Relaxed crystal structures

SrSnO3 (Pnma), relaxed in r2SCAN:
{"group": "Pnma", "cell": {"a": 5.729, "b": 8.09, "c": 5.719}, "sites": [["Sr", "4c", 0.0272, 0.25, 0.4946], ["Sn", "4a", 0, 0, 0], ["O", "4c", 0.4863, 0.25, 0.5668], ["O", "8d", 0.217, 0.5351, 0.7166]]}

SrSnO3 (Pnma), relaxed in r2SCAN0:
{"group": "Pnma", "cell": {"a": 5.684, "b": 8.029, "c": 5.681}, "sites": [["Sr", "4c", 0.0237, 0.25, 0.4952], ["Sn", "4a", 0, 0, 0], ["O", "4c", 0.4883, 0.25, 0.5635], ["O", "8d", 0.2199, 0.5333, 0.7197]]}

SrCeO3 (Pnma), relaxed in r2SCAN:
{"group": "Pnma", "cell": {"a": 6.171, "b": 8.6, "c": 6.009}, "sites": [["Sr", "4c", 0.048, 0.25, 0.486], ["Ce", "4a", 0, 0, 0], ["O", "4c", 0.454, 0.25, 0.6089], ["O", "8d", 0.2019, 0.5589, 0.7017]]}
